Relaxed surfaces of Co (Fm-3m)

Miller indices refer to the conventional cell with roughly a = 3.5 Å. A slab's termination, or an adsorbate's site, needn't be the most stable one. Unless it was free, the lattice is the bulk crystal's, which may come from another functional.

A (111) slab (Co5, net moment 8.5 μB), relaxed in RPBE:
5
Lattice="2.5138 0 0 -1.2569 2.177 0 0 0 22.2299" pbc="T T F"
Co 0 0 7.052
Co 0 1.451 9.04
Co 1.257 0.726 11.115
Co 0 0 13.19
Co 0 1.451 15.178

A (111) slab with O added as an adsorbate (Co35O, net moment 60.3 μB), relaxed in RPBE with the first 21 atoms held:
36
Lattice="-1.2569 6.5309 0 -6.2844 2.177 0 0 0 22.2299" pbc="T T F"
Co 0 0 5.802
Co -3.771 2.177 5.802
Co -1.257 2.177 5.802
Co -5.028 4.354 5.802
Co -2.514 4.354 5.802
Co -6.284 6.531 5.802
Co -3.771 6.531 5.802
Co -2.514 1.451 7.79
Co -6.284 3.628 7.79
Co -3.771 3.628 7.79
Co -1.257 3.628 7.79
Co -5.028 5.805 7.79
Co -2.514 5.805 7.79
Co -6.284 7.982 7.79
Co -1.257 0.726 9.865
Co -5.028 2.903 9.865
Co -2.514 2.903 9.865
Co -6.284 5.08 9.865
Co -3.771 5.08 9.865
Co -1.257 5.08 9.865
Co -5.028 7.257 9.865
Co -0.001 0.01 11.932
Co -3.767 2.187 11.93
Co -1.251 2.169 11.93
Co -2.522 4.348 11.932
Co -6.275 6.527 11.932
Co -3.781 6.53 11.93
Co -5.028 4.354 11.953
Co -2.514 1.451 13.89
Co -1.295 3.646 13.891
Co -2.48 5.829 13.891
Co -6.28 7.941 13.891
Co -6.33 3.61 14.006
Co -3.732 3.597 14.006
Co -5.02 5.854 14.006
O -5.028 4.354 15.128

A (111) slab with O added as an adsorbate (Co35O, net moment 60.4 μB), relaxed in RPBE with the first 21 atoms held:
36
Lattice="-1.2569 6.5309 0 -6.2844 2.177 0 0 0 22.2299" pbc="T T F"
Co 0 0 5.802
Co -3.771 2.177 5.802
Co -1.257 2.177 5.802
Co -5.028 4.354 5.802
Co -2.514 4.354 5.802
Co -6.284 6.531 5.802
Co -3.771 6.531 5.802
Co -2.514 1.451 7.79
Co -6.284 3.628 7.79
Co -3.771 3.628 7.79
Co -1.257 3.628 7.79
Co -5.028 5.805 7.79
Co -2.514 5.805 7.79
Co -6.284 7.982 7.79
Co -1.257 0.726 9.865
Co -5.028 2.903 9.865
Co -2.514 2.903 9.865
Co -6.284 5.08 9.865
Co -3.771 5.08 9.865
Co -1.257 5.08 9.865
Co -5.028 7.257 9.865
Co -3.763 2.178 11.913
Co -5.031 4.347 11.913
Co -2.518 4.36 11.913
Co -6.284 6.531 11.886
Co -1.253 2.174 11.963
Co -3.77 6.535 11.963
Co -1.261 6.53 11.963
Co -3.771 3.628 13.895
Co -1.26 3.673 13.879
Co -5.065 5.78 13.879
Co -6.244 7.962 13.879
Co -2.539 1.482 14.026
Co -6.245 3.634 14.026
Co -2.528 5.768 14.026
O -1.257 0.726 15.172
